Relaxed structures: Fm-3m NbN(100) on P4/nmm Bi2OS2(001)

8 cells of NbN(100) on 5 of Bi2OS2(001), with [010] along [120]; the film is strained by +0.3% and +0.3% in the plane and +0.2% along its normal. The learned potential PET-MAD placed the film on the substrate, for up to three pairs of terminations. DFT then relaxed up to 6 Å on each side of the interface, with the rest of the substrate held and the rest of the film rigid, and the same atoms of each slab alone.

The interface (40 Bi, 48 N, 48 Nb, 20 O and 40 S atoms), relaxed in r2SCAN+rVV10:
196
Lattice="3.9508 7.9017 0 -7.9017 3.9508 0 0 0 53.76" pbc="T T F"
S -3.947 1.98 7.411
S 0.004 1.979 7.411
S -3.947 5.93 7.411
S 0.004 5.93 7.411
S -3.947 9.881 7.411
Bi -5.934 3.952 7.754
Bi -1.984 3.952 7.754
Bi 1.967 3.952 7.754
Bi -1.984 7.903 7.754
Bi 1.967 7.903 7.754
S -5.926 3.952 10.24
S -1.975 3.952 10.24
S 1.976 3.952 10.24
S -1.975 7.903 10.24
S 1.976 7.903 10.24
Bi -3.951 1.975 11.574
Bi 0 1.975 11.574
Bi -3.951 5.926 11.574
Bi 0 5.926 11.574
Bi -3.951 9.877 11.574
O 0 0 12.829
O -1.975 1.975 12.829
O -3.951 3.951 12.829
O 0 3.951 12.829
O -5.926 5.926 12.829
O -1.975 5.926 12.829
O 1.975 5.926 12.829
O -3.951 7.902 12.829
O 0 7.902 12.829
O -1.975 9.877 12.829
Bi -5.926 3.951 14.084
Bi -1.975 3.951 14.084
Bi 1.975 3.951 14.084
Bi -1.975 7.902 14.084
Bi 1.975 7.902 14.084
S -3.951 1.975 15.436
S 0 1.975 15.436
S -3.951 5.926 15.436
S 0 5.926 15.436
S -3.951 9.877 15.436
Bi -3.951 1.975 17.939
Bi 0 1.975 17.939
Bi -3.951 5.926 17.939
Bi 0 5.926 17.939
Bi -3.951 9.877 17.939
S -5.926 3.951 18.301
S -1.975 3.951 18.301
S 1.975 3.951 18.301
S -1.975 7.902 18.301
S 1.975 7.902 18.301
S -3.951 1.975 21.278
S 0 1.975 21.278
S -3.951 5.926 21.278
S 0 5.926 21.278
S -3.951 9.877 21.278
Bi -5.926 3.951 21.64
Bi -1.975 3.951 21.64
Bi 1.975 3.951 21.64
Bi -1.975 7.902 21.64
Bi 1.975 7.902 21.64
S -5.926 3.951 24.143
S -1.975 3.951 24.143
S 1.975 3.951 24.143
S -1.975 7.902 24.143
S 1.975 7.902 24.143
Bi -3.951 1.975 25.495
Bi 0 1.975 25.495
Bi -3.951 5.926 25.495
Bi 0 5.926 25.495
Bi -3.951 9.877 25.495
O 0 0 26.75
O -1.975 1.975 26.75
O -3.951 3.951 26.75
O 0 3.951 26.75
O -5.926 5.926 26.75
O -1.975 5.926 26.75
O 1.975 5.926 26.75
O -3.951 7.902 26.75
O 0 7.902 26.75
O -1.975 9.877 26.75
Bi -5.926 3.951 28.004
Bi -1.975 3.951 28.004
Bi 1.975 3.951 28.004
Bi -1.975 7.902 28.004
Bi 1.975 7.902 28.004
S -0.001 1.946 29.429
S -3.936 2.026 29.434
S -3.864 5.929 29.438
S -3.906 9.918 29.382
S -0.119 5.958 29.717
Bi -6.129 5.531 31.318
Bi -2.248 6.365 31.602
Bi -2.757 1.895 31.706
Bi -3.171 10.379 31.761
Bi 0.847 5.107 32.071
S -3.562 4.266 32.76
S 2.416 7.215 32.778
S -4.307 7.723 32.772
S -0.969 8.739 32.77
S -0.041 2.562 32.945
N -2.244 6.584 35.029
N -5.259 5.685 35.138
Nb -4.132 7.576 35.164
N -0.226 0.662 35.326
Nb 0.694 2.659 35.321
Nb -3.331 4.701 35.273
N 1.664 4.672 35.263
Nb -0.339 5.685 35.321
Nb 2.62 6.733 35.321
N 0.679 7.638 35.263
Nb -1.287 8.545 35.283
N -3.244 9.622 35.304
N -4.219 2.679 35.397
N -1.292 3.702 35.377
Nb -2.165 1.613 35.465
Nb -6.146 3.735 35.458
Nb -2.299 6.751 37.3
Nb 1.566 4.617 37.438
Nb -5.189 5.541 37.371
N -0.317 5.775 37.435
N -4.353 7.577 37.429
Nb -0.424 0.689 37.503
N -2.332 1.85 37.531
N 0.747 2.57 37.495
Nb -4.297 2.837 37.532
N -6.377 3.623 37.496
Nb -1.129 3.739 37.514
N -3.127 4.712 37.464
N 2.729 6.514 37.493
Nb 0.826 7.651 37.458
N -1.152 8.659 37.464
Nb -3.207 9.44 37.495
Nb 0.649 2.871 39.636
Nb -6.028 3.728 39.623
N 1.844 4.734 39.649
Nb -0.243 5.487 39.633
N -5.266 5.804 39.626
N -2.225 6.505 39.588
Nb 2.613 6.816 39.65
Nb -4.073 7.707 39.647
Nb -1.456 8.577 39.627
N -0.111 0.779 39.672
Nb -2.205 1.512 39.661
N -4.176 2.507 39.693
N -1.437 3.599 39.683
Nb -3.411 4.592 39.657
N 0.523 7.566 39.651
N -3.311 9.792 39.67
Nb -0.282 0.714 41.82
N -2.257 1.702 41.82
Nb -4.233 2.689 41.82
N 0.706 2.689 41.82
N -6.208 3.677 41.82
Nb -1.27 3.677 41.82
N -3.245 4.665 41.82
Nb 1.693 4.665 41.82
Nb -5.221 5.652 41.82
N -0.282 5.652 41.82
Nb -2.257 6.64 41.82
N 2.681 6.64 41.82
N -4.233 7.628 41.82
Nb 0.706 7.628 41.82
N -1.27 8.615 41.82
Nb -3.245 9.603 41.82
N -0.282 0.713 43.983
N -4.233 2.688 43.983
N -1.269 3.676 43.983
N 1.694 4.663 43.983
N -5.22 5.651 43.983
N -2.257 6.639 43.983
N 0.706 7.627 43.983
N -3.245 9.602 43.983
Nb -2.256 1.7 44.167
Nb 0.707 2.688 44.167
Nb -6.207 3.675 44.167
Nb -3.244 4.663 44.167
Nb -0.281 5.651 44.167
Nb 2.683 6.639 44.167
Nb -4.231 7.626 44.167
Nb -1.268 8.614 44.167
Nb -0.272 0.712 46.089
Nb -4.223 2.688 46.089
Nb -1.26 3.676 46.089
Nb 1.703 4.663 46.089
Nb -5.211 5.651 46.089
Nb -2.248 6.639 46.089
Nb 0.715 7.626 46.089
Nb -3.235 9.602 46.089
N -2.246 1.701 46.362
N 0.717 2.688 46.362
N -6.197 3.676 46.362
N -3.233 4.664 46.362
N -0.27 5.652 46.362
N 2.693 6.639 46.362
N -4.221 7.627 46.362
N -1.258 8.615 46.362

The strained slab of Fm-3m NbN(100) alone (48 N and 48 Nb atoms), relaxed in r2SCAN+rVV10:
96
Lattice="3.9508 7.9017 0 -7.9017 3.9508 0 0 0 25.6" pbc="T T F"
N -0.322 0.726 7.165
N -4.273 2.701 7.16
N -1.281 3.698 7.162
N 1.654 4.677 7.164
N -5.232 5.674 7.166
N -2.297 6.652 7.168
N 0.694 7.648 7.17
N -3.257 9.624 7.164
Nb -2.293 1.754 7.495
Nb 0.686 2.675 7.493
Nb -6.243 3.726 7.495
Nb -3.265 4.649 7.493
Nb -0.319 5.7 7.495
Nb 2.664 6.626 7.493
Nb -4.27 7.678 7.495
Nb -1.289 8.604 7.493
Nb -0.175 0.767 9.478
N -2.24 1.581 9.547
Nb -4.126 2.742 9.475
N 0.647 2.835 9.546
N -6.19 3.557 9.547
Nb -1.418 3.649 9.477
Nb 1.805 4.716 9.477
N -3.304 4.81 9.546
N -0.259 5.529 9.546
Nb -5.369 5.625 9.48
Nb -2.144 6.692 9.479
N 2.617 6.787 9.546
N -4.21 7.506 9.546
Nb 0.552 7.601 9.481
N -1.334 8.763 9.546
Nb -3.398 9.577 9.477
N -0.269 0.592 11.688
Nb -2.133 1.774 11.742
N -4.219 2.567 11.686
Nb 0.529 2.656 11.745
Nb -6.083 3.749 11.742
N -1.334 3.836 11.686
N 1.704 4.544 11.687
Nb -3.422 4.63 11.745
Nb -0.16 5.724 11.742
N -5.285 5.812 11.688
N -2.247 6.519 11.689
Nb 2.508 6.605 11.745
Nb -4.111 7.701 11.742
N 0.644 7.786 11.69
Nb -1.444 8.582 11.745
N -3.307 9.762 11.687
Nb -0.304 0.732 13.889
N -2.28 1.72 13.889
Nb -4.255 2.708 13.889
N 0.683 2.707 13.889
N -6.231 3.695 13.889
Nb -1.292 3.695 13.889
N -3.267 4.683 13.889
Nb 1.671 4.683 13.889
Nb -5.243 5.671 13.889
N -0.304 5.671 13.889
Nb -2.28 6.658 13.889
N 2.659 6.658 13.889
N -4.255 7.646 13.889
Nb 0.684 7.646 13.889
N -1.292 8.634 13.889
Nb -3.267 9.621 13.889
N -0.304 0.731 16.052
N -4.255 2.706 16.052
N -1.292 3.694 16.052
N 1.672 4.682 16.052
N -5.242 5.67 16.052
N -2.279 6.657 16.052
N 0.684 7.645 16.052
N -3.267 9.62 16.052
Nb -2.278 1.718 16.237
Nb 0.685 2.706 16.237
Nb -6.229 3.694 16.237
Nb -3.266 4.681 16.237
Nb -0.303 5.669 16.237
Nb 2.66 6.657 16.237
Nb -4.254 7.645 16.237
Nb -1.29 8.632 16.237
Nb -0.294 0.731 18.158
Nb -4.245 2.706 18.158
Nb -1.282 3.694 18.158
Nb 1.681 4.682 18.158
Nb -5.233 5.669 18.158
Nb -2.27 6.657 18.158
Nb 0.693 7.645 18.158
Nb -3.258 9.62 18.158
N -2.268 1.719 18.432
N 0.695 2.707 18.432
N -6.219 3.694 18.432
N -3.256 4.682 18.432
N -0.293 5.67 18.432
N 2.671 6.658 18.432
N -4.243 7.645 18.432
N -1.28 8.633 18.432
